Relaxed surfaces of SrAg8Al4 (I4/mmm)

Miller indices refer to the conventional cell with roughly a = 9.4 Å, c = 5.4 Å. A slab's termination, or an adsorbate's site, needn't be the most stable one. Unless it was free, the lattice is the bulk crystal's, which may come from another functional.

A (100) slab (16 Ag, 8 Al and 2 Sr atoms), relaxed in RPBE with the first 13 atoms held:
26
Lattice="5.4865 0 0 0 9.5795 0 0 0 23.4915" pbc="T T F"
Ag 0 0 6.645
Ag 2.743 4.79 6.98
Ag 0 4.79 7.112
Al 1.364 2.415 7.356
Al 4.122 2.415 7.356
Al 1.364 7.164 7.356
Al 4.122 7.164 7.356
Ag 2.743 0 7.497
Sr 0 0 9.752
Ag 2.743 2.118 9.752
Ag 0 3.302 9.752
Ag 0 6.278 9.752
Ag 2.743 7.462 9.752
Ag 2.743 4.79 11.309
Ag 2.743 0 11.809
Al 1.37 2.419 12.119
Al 4.117 2.419 12.119
Al 1.37 7.16 12.119
Al 4.117 7.16 12.119
Ag 0 4.79 12.463
Ag 0 0 13.136
Ag 2.743 1.467 14.358
Ag 2.743 8.113 14.358
Ag 0 2.584 14.514
Ag 0 6.996 14.514
Sr 2.743 4.79 14.658

A (100) slab (16 Ag, 8 Al and 2 Sr atoms), relaxed in RPBE with the first 13 atoms held:
26
Lattice="5.4865 0 0 0 9.5795 0 0 0 23.4915" pbc="T T F"
Sr 2.743 4.79 6.365
Ag 0 2.596 6.458
Ag 0 6.983 6.458
Ag 2.743 1.469 6.584
Ag 2.743 8.11 6.584
Ag 0 0 7.83
Ag 0 4.79 8.568
Al 1.372 2.395 8.845
Al 4.115 2.395 8.845
Al 1.372 7.185 8.845
Al 4.115 7.185 8.845
Ag 2.743 0 9.122
Ag 2.743 4.79 9.752
Sr 0 0 11.189
Ag 2.743 2.123 11.238
Ag 0 3.275 11.208
Ag 0 6.305 11.208
Ag 2.743 7.457 11.238
Ag 2.743 0 13.475
Al 1.363 2.415 13.621
Al 4.124 2.415 13.621
Al 1.363 7.164 13.621
Al 4.124 7.164 13.621
Ag 0 4.79 13.845
Ag 2.743 4.79 13.992
Ag 0 0 14.31

A (100) slab with H added as an adsorbate (16 Ag, 8 Al, 1 H and 2 Sr atoms), relaxed in RPBE with the first 13 atoms held:
27
Lattice="5.4865 0 0 0 9.5795 0 0 0 23.4915" pbc="T T F"
Ag 0 0 6.645
Ag 2.743 4.79 6.98
Ag 0 4.79 7.112
Al 1.364 2.415 7.356
Al 4.122 2.415 7.356
Al 1.364 7.164 7.356
Al 4.122 7.164 7.356
Ag 2.743 0 7.497
Sr 0 0 9.752
Ag 2.743 2.118 9.752
Ag 0 3.302 9.752
Ag 0 6.278 9.752
Ag 2.743 7.462 9.752
Ag 2.743 4.781 11.294
Ag 2.778 0.021 11.865
Al 4.138 2.403 12.033
Al 1.375 7.156 12.095
Al 4.117 7.158 12.124
Al 1.381 2.411 12.234
Ag 0 4.783 12.45
Ag 0.045 0.003 13.117
Ag 2.72 1.506 14.447
Ag 2.726 8.098 14.35
Ag 5.411 2.612 14.531
Ag 5.482 7.003 14.494
Sr 2.763 4.777 14.666
H 3.87 2.588 15.61

A (100) slab with H added as an adsorbate (16 Ag, 8 Al, 1 H and 2 Sr atoms), relaxed in RPBE with the first 13 atoms held:
27
Lattice="5.4865 0 0 0 9.5795 0 0 0 23.4915" pbc="T T F"
Ag 0 0 6.645
Ag 2.743 4.79 6.98
Ag 0 4.79 7.112
Al 1.364 2.415 7.356
Al 4.122 2.415 7.356
Al 1.364 7.164 7.356
Al 4.122 7.164 7.356
Ag 2.743 0 7.497
Sr 0 0 9.752
Ag 2.743 2.118 9.752
Ag 0 3.302 9.752
Ag 0 6.278 9.752
Ag 2.743 7.462 9.752
Ag 2.739 4.766 11.305
Ag 2.745 9.57 11.775
Al 1.362 2.386 12.138
Al 4.111 2.386 12.133
Al 1.365 7.137 12.1
Al 4.135 7.112 12.182
Ag 5.482 4.737 12.387
Ag 0.018 9.47 13.146
Ag 2.802 8.144 14.303
Ag 2.723 1.471 14.358
Ag 5.461 2.466 14.501
Ag 0.057 6.835 14.546
Sr 2.689 4.811 14.754
H 0.706 5.96 15.931

A (100) slab (24 Ag, 12 Al and 3 Sr atoms), relaxed in r2SCAN with the first 13 atoms held:
39
Lattice="5.3698 0 0 0 9.3827 0 0 0 28.0334" pbc="T T F"
Ag 2.685 4.691 12.391
Ag 2.685 0 13.027
Al 1.342 2.346 13.296
Al 4.027 2.346 13.296
Al 1.342 7.037 13.296
Al 4.027 7.037 13.296
Ag 0 4.691 13.565
Ag 0 0 14.201
Ag 2.685 1.441 15.642
Ag 0 2.615 15.642
Sr 2.685 4.691 15.642
Ag 0 6.768 15.642
Ag 2.685 7.942 15.642
Ag 0 0 7.924
Ag 2.685 4.691 8.353
Ag 0 4.691 8.462
Al 1.338 2.352 8.579
Al 4.031 2.352 8.579
Al 1.338 7.03 8.579
Al 4.031 7.03 8.579
Ag 2.685 0 8.777
Sr 0 0 10.941
Ag 2.685 2.1 10.945
Ag 2.685 7.283 10.945
Ag 0 3.221 10.986
Ag 0 6.162 10.986
Ag 0 0 17.187
Ag 0 4.691 17.624
Al 1.344 2.317 17.954
Al 4.026 2.317 17.954
Al 1.344 7.066 17.954
Al 4.026 7.066 17.954
Ag 2.685 0 18.349
Ag 2.685 4.691 18.961
Ag 0 3.273 20.136
Ag 0 6.109 20.136
Ag 2.685 2.206 20.292
Ag 2.685 7.177 20.292
Sr 0 0 20.539

A (100) slab (48 Ag, 24 Al and 6 Sr atoms), relaxed in r2SCAN with the first 28 atoms held:
78
Lattice="9.3827 0 0 0 10.7396 0 0 0 29.4741" pbc="T T F"
Ag 4.691 2.685 12.391
Ag 4.691 8.055 12.391
Ag 0 2.685 13.027
Ag 0 8.055 13.027
Al 2.346 1.342 13.296
Al 7.037 1.342 13.296
Al 2.346 4.027 13.296
Al 7.037 4.027 13.296
Al 2.346 6.712 13.296
Al 7.037 6.712 13.296
Al 2.346 9.397 13.296
Al 7.037 9.397 13.296
Ag 4.691 0 13.565
Ag 4.691 5.37 13.565
Ag 0 0 14.201
Ag 0 5.37 14.201
Ag 2.615 0 15.642
Ag 6.768 0 15.642
Ag 1.441 2.685 15.642
Sr 4.691 2.685 15.642
Ag 7.942 2.685 15.642
Ag 2.615 5.37 15.642
Ag 6.768 5.37 15.642
Ag 1.441 8.055 15.642
Sr 4.691 8.055 15.642
Ag 7.942 8.055 15.642
Ag 0 0 17.083
Ag 0 5.37 17.083
Ag 0 0 7.928
Ag 4.691 0.003 8.355
Ag 4.691 5.369 8.38
Al 2.328 1.34 8.578
Al 7.055 1.34 8.578
Al 2.329 9.401 8.578
Al 7.054 9.401 8.578
Al 2.365 4.04 8.66
Al 7.018 4.04 8.66
Al 2.368 6.699 8.661
Al 7.015 6.699 8.661
Ag 0 2.718 8.775
Ag 0 8.02 8.771
Ag 4.691 2.671 9.198
Ag 4.691 8.07 9.179
Sr 0 5.369 10.84
Sr 0 0.001 10.967
Ag 3.241 -0.001 10.953
Ag 6.142 -0.001 10.953
Ag 2.131 2.675 10.961
Ag 7.252 2.675 10.961
Ag 3.252 5.371 11.002
Ag 6.131 5.371 11.002
Ag 2.127 8.064 10.96
Ag 7.255 8.064 10.96
Ag 4.691 5.336 17.618
Ag 4.691 10.734 17.647
Al 2.295 6.714 17.946
Al 7.088 6.714 17.946
Al 2.305 9.402 17.943
Al 7.078 9.402 17.943
Al 2.319 1.338 17.968
Al 7.063 1.338 17.968
Al 2.312 4.028 17.953
Al 7.071 4.028 17.953
Ag 0 2.685 18.331
Ag 0 8.062 18.385
Ag 4.691 7.988 18.808
Ag 4.691 2.68 18.982
Ag 3.275 5.384 20.139
Ag 6.108 5.384 20.139
Ag 3.261 0.042 20.181
Ag 6.121 0.042 20.181
Ag 2.19 2.714 20.292
Ag 7.193 2.714 20.292
Ag 2.223 8.071 20.301
Ag 7.16 8.071 20.301
Sr 0 0 20.525
Sr 0 5.391 20.518
Ag 4.691 8.712 21.484

A (110) slab (16 Ag, 8 Al and 2 Sr atoms), relaxed in r2SCAN with the first 11 atoms held:
26
Lattice="5.3698 0 0 2.6849 6.6346 0 0 0 27.2007" pbc="T T F"
Al 1.342 0 11.017
Al 4.027 0 11.017
Ag 2.685 2.299 12.036
Ag 5.37 4.336 12.036
Ag 5.37 1.469 12.866
Ag 2.685 5.166 12.866
Sr 2.685 0 14.335
Al 1.342 3.317 14.335
Al 4.027 3.317 14.335
Ag 5.37 1.469 15.803
Ag 2.685 5.166 15.803
Sr 0 0 7.613
Al 1.342 3.317 7.848
Al 4.027 3.317 7.848
Ag 2.685 1.442 9.147
Ag 5.37 5.193 9.147
Ag 5.37 2.251 10.042
Ag 2.685 4.384 10.042
Ag 2.685 2.328 16.605
Ag 5.37 4.306 16.605
Al 1.333 0 17.689
Al 4.037 0 17.689
Ag 5.37 2.258 18.643
Ag 2.685 4.377 18.643
Ag 2.685 1.632 19.336
Ag 5.37 5.002 19.336

A (101) slab (24 Ag, 12 Al and 3 Sr atoms), relaxed in r2SCAN with the first 13 atoms held:
39
Lattice="7.1573 0 0 1.0072 7.0861 0 0 0 28.0829" pbc="T T F"
Ag 3.012 0.707 12.361
Al 5.646 1.795 12.361
Ag 1.124 2.883 12.361
Al 2.571 5.338 12.361
Sr 6.15 5.338 12.361
Ag 3.782 3.282 13.659
Ag 0.116 0.101 13.975
Al 4.639 0.921 14.691
Ag 6.504 2.895 14.691
Al 1.564 4.464 14.691
Ag 3.782 6.032 14.691
Ag 2.005 1.74 15.406
Ag 6.504 5.645 15.722
Sr 8.113 7.042 7.531
Al 3.572 0.046 7.714
Al 0.548 3.53 7.714
Ag 4.965 2.413 7.916
Ag 3.088 4.576 7.916
Ag 5.773 5.011 8.877
Ag 2.12 1.84 9.14
Al 6.683 2.647 10.027
Al 3.562 6.244 10.027
Ag 4.812 0.624 10.084
Ag 1.295 4.676 10.084
Ag 3.964 3.441 10.753
Ag 0.366 0.317 11.059
Al 3.607 0.047 17.039
Ag 6.297 1.142 16.953
Al 0.554 3.564 17.039
Sr 4.147 3.599 16.996
Ag 2.016 6.073 16.953
Ag 1.92 1.666 18.44
Ag 6.252 5.426 18.62
Ag 4.545 1.058 19.378
Al 6.671 2.674 19.362
Ag 1.687 4.351 19.378
Al 3.586 6.228 19.362
Ag 0.058 0.05 19.653
Ag 4.38 3.802 20.106

A (310) slab (32 Ag, 16 Al and 4 Sr atoms), relaxed in r2SCAN with the first 20 atoms held:
52
Lattice="5.3698 0 0 2.6849 14.8354 0 0 0 26.8127" pbc="T T F"
Ag 5.37 5.277 11.154
Ag 5.37 12.865 11.494
Ag 5.37 9.929 12.034
Sr 0 0 12.151
Al 1.342 7.418 12.151
Al 4.027 7.418 12.151
Ag 2.685 4.906 12.267
Ag 2.685 1.97 12.807
Ag 2.685 9.558 13.147
Ag 5.37 3.084 13.179
Al 4.027 11.868 13.634
Al 6.712 11.868 13.634
Ag 5.37 5.817 14.09
Ag 5.37 14.179 14.121
Ag 2.685 6.931 14.461
Ag 2.685 3.995 15.001
Al 1.342 1.484 15.118
Al 4.027 1.484 15.118
Sr 5.37 8.901 15.118
Ag 2.685 13.807 15.234
Al 4.022 9.148 7.983
Al 6.718 9.148 7.983
Ag 5.37 11.454 8.061
Ag 2.685 11.365 8.3
Ag 2.685 2.783 8.372
Ag 5.37 3.753 8.557
Sr 2.685 5.98 8.951
Ag 5.37 0.984 9.131
Al 4.021 13.446 9.174
Al 6.719 13.446 9.174
Ag 5.37 7.852 9.835
Ag 2.685 0.653 10.191
Ag 2.685 8.991 10.355
Al 1.341 2.995 10.738
Al 4.028 2.995 10.738
Ag 2.685 11.787 11.164
Ag 2.685 10.871 15.755
Ag 5.37 11.975 16.067
Ag 5.37 3.546 16.23
Al 1.337 5.925 16.534
Al 4.033 5.925 16.534
Ag 5.37 14.73 17
Ag 2.685 8.299 17.14
Ag 5.37 0.804 17.4
Ag 2.685 12.85 17.985
Al 4.028 10.422 18.116
Al 6.712 10.422 18.116
Sr 2.685 2.898 18.247
Ag 5.37 7.992 18.157
Ag 5.37 5.154 18.7
Ag 5.37 12.626 18.808
Ag 2.685 6.099 18.887

A (111) slab (40 Ag, 20 Al and 5 Sr atoms), relaxed in r2SCAN with the first 24 atoms held:
65
Lattice="10.8107 0 0 -2.6673 10.4765 0 0 0 25.1941" pbc="T T F"
Sr 2.738 6.275 11.233
Ag 5.322 1.355 11.874
Ag 8.143 4.985 11.874
Ag 0.469 1.496 12.157
Ag 6.81 9.653 12.157
Al 0.035 4.174 12.277
Al 5.441 4.174 12.277
Al -1.298 9.412 12.277
Al 4.107 9.412 12.277
Ag -0.398 6.853 12.396
Ag 1.404 9.171 12.396
Ag 2.738 3.364 12.679
Ag 5.559 6.993 12.679
Sr 8.143 2.073 13.32
Ag 2.738 0.783 13.961
Ag 8.06 7.63 13.961
Ag 1.404 5.452 14.244
Ag 3.207 7.77 14.244
Al -1.298 5.211 14.364
Al 4.107 5.211 14.364
Al -2.632 10.449 14.364
Al 2.773 10.449 14.364
Ag 5.007 2.651 14.483
Ag 6.81 4.97 14.483
Ag -0.111 3.199 7.934
Ag 5.016 9.795 7.934
Al 2.757 2.019 8.132
Al 8.156 2.064 8.062
Al 6.867 7.307 8.132
Ag -1.294 7.441 8.068
Ag 0.614 9.895 8.068
Al 1.432 7.29 8.16
Ag 2.312 4.783 8.259
Ag 4.078 7.056 8.259
Ag 5.462 1.357 8.543
Ag 8.176 4.848 8.543
Sr -2.656 10.468 8.84
Ag -0.109 5.526 9.836
Ag 2.761 9.219 9.836
Ag 4.096 3.386 10.039
Ag 5.873 5.672 10.039
Al 6.762 3.147 10.127
Al 1.399 3.106 10.191
Al 0.049 8.365 10.186
Al 5.479 8.354 10.191
Ag 7.711 0.612 10.401
Ag 9.452 2.853 10.401
Ag 2.783 0.713 10.651
Ag 8.139 7.604 10.651
Ag 0.154 2.799 14.742
Ag 5.469 9.637 14.742
Sr 0.081 8.34 15.675
Ag 2.695 3.457 16.015
Ag 5.458 7.011 16.015
Ag 6.818 1.286 16.346
Ag 8.58 3.552 16.346
Al 9.46 1.05 16.409
Ag 1.378 0.876 16.508
Al 4.069 1.025 16.482
Al 2.771 6.25 16.528
Al 8.154 6.28 16.482
Ag 7.634 8.925 16.508
Ag 0.148 5.156 16.679
Ag 3.183 9.061 16.679
Sr 5.529 4.105 17.51

A (111) slab (80 Ag, 40 Al and 10 Sr atoms), relaxed in r2SCAN:
130
Lattice="10.8107 0 0 5.3345 20.9529 0 0 0 25.835" pbc="T T F"
Sr 0.041 0.041 7.687
Ag 11.205 5.601 8.579
Ag 8.197 9.462 8.575
Ag 13.877 16.09 8.585
Ag 10.87 19.975 8.589
Al 9.373 3.09 8.728
Ag 6.695 3.238 8.708
Ag 4.783 5.688 8.707
Al 10.73 8.333 8.71
Ag 9.376 13.726 8.696
Ag 7.468 16.184 8.7
Al 7.979 18.81 8.729
Al 13.426 18.849 8.706
Ag 3.096 0.577 8.849
Al 3.963 3.078 8.786
Al 5.323 8.295 8.751
Al 6.647 13.579 8.792
Al 12.028 13.605 8.754
Ag 1.321 2.865 8.856
Ag 5.777 11.06 8.881
Ag 3.997 13.338 8.876
Ag 8.016 0.676 9.205
Ag 2.613 7.625 9.184
Ag 10.711 11.124 9.169
Ag 5.292 18.09 9.191
Sr 8.071 6.26 9.479
Sr 10.74 16.77 9.489
Ag 5.473 1.325 10.477
Ag 2.632 4.989 10.474
Ag 8.191 11.808 10.472
Ag 5.318 15.489 10.477
Ag 3.977 9.665 10.643
Ag 13.011 11.951 10.644
Ag 10.335 1.488 10.737
Ag 6.658 20.127 10.732
Al 5.353 4.16 10.819
Al 10.732 4.157 10.829
Al 6.682 9.37 10.817
Al 12.121 9.425 10.759
Al 13.402 14.645 10.822
Al 8.034 14.653 10.812
Al 9.347 19.857 10.831
Al 14.793 19.902 10.82
Ag 11.178 6.895 11.06
Ag 9.441 9.146 11.058
Ag 13.857 17.378 11.065
Ag 12.115 19.608 11.067
Ag 8.077 3.409 11.263
Ag 5.3 6.983 11.272
Ag 10.746 13.892 11.275
Ag 7.967 17.469 11.266
Sr 5.319 12.534 11.824
Sr 2.641 2.057 11.853
Ag 2.791 7.645 12.51
Ag 10.765 11.301 12.517
Ag 8.095 0.818 12.555
Ag 5.461 18.117 12.554
Ag 9.391 5.452 12.8
Ag 7.604 7.756 12.797
Ag 12.059 15.939 12.793
Ag 10.276 18.23 12.797
Al 6.704 5.211 12.917
Al 12.109 5.211 12.917
Al 8.03 10.454 12.914
Al 13.442 10.452 12.887
Al 9.371 15.687 12.917
Al 14.776 15.687 12.917
Al 10.712 20.921 12.921
Al 16.11 20.923 12.948
Ag 5.804 2.665 13.038
Ag 4.016 4.969 13.035
Ag 8.466 13.144 13.038
Ag 6.682 15.436 13.042
Ag 10.617 2.777 13.325
Ag 5.313 9.603 13.28
Ag 13.28 13.257 13.281
Ag 7.977 20.074 13.318
Sr 10.766 8.365 13.982
Sr 13.423 18.84 14.011
Ag 8.107 3.439 14.562
Ag 5.33 7.012 14.572
Ag 10.774 13.905 14.569
Ag 7.996 17.482 14.56
Ag 3.966 1.276 14.777
Ag 2.229 3.526 14.775
Ag 6.626 11.766 14.768
Ag 4.884 13.996 14.77
Al 6.725 1.052 15.018
Al 2.676 6.264 15.006
Al 8.054 6.261 15.016
Al 3.948 11.472 15.015
Al 9.394 11.518 15.004
Al 5.339 16.729 15.013
Al 10.707 16.722 15.023
Al 1.286 0.997 15.076
Ag 3.072 8.933 15.097
Ag 12.083 11.248 15.103
Ag 9.43 0.756 15.192
Ag 5.731 19.423 15.191
Ag 10.775 5.432 15.361
Ag 7.934 9.096 15.358
Ag 13.424 15.886 15.358
Ag 10.55 19.566 15.363
Sr 8.002 14.604 16.346
Sr 5.337 4.161 16.355
Ag 5.392 9.745 16.63
Ag 13.449 13.285 16.644
Ag 10.795 2.797 16.651
Ag 8.031 20.25 16.666
Al 9.444 7.344 17.049
Ag 12.086 7.557 16.979
Ag 10.311 9.844 16.986
Al 12.095 17.796 17.043
Ag 14.744 18.036 16.959
Ag 12.965 20.315 16.954
Al 2.677 2.088 17.125
Al 8.084 2.126 17.084
Ag 8.624 4.733 17.128
Ag 6.712 7.183 17.127
Al 4.034 7.331 17.107
Al 5.315 12.525 17.129
Al 10.762 12.565 17.106
Ag 11.273 15.191 17.135
Ag 9.366 17.649 17.139
Al 6.713 17.77 17.08
Ag 7.872 11.399 17.246
Ag 5.21 0.959 17.26
Ag 2.202 4.821 17.256
Ag 4.864 15.285 17.25
Sr 13.366 10.381 18.148
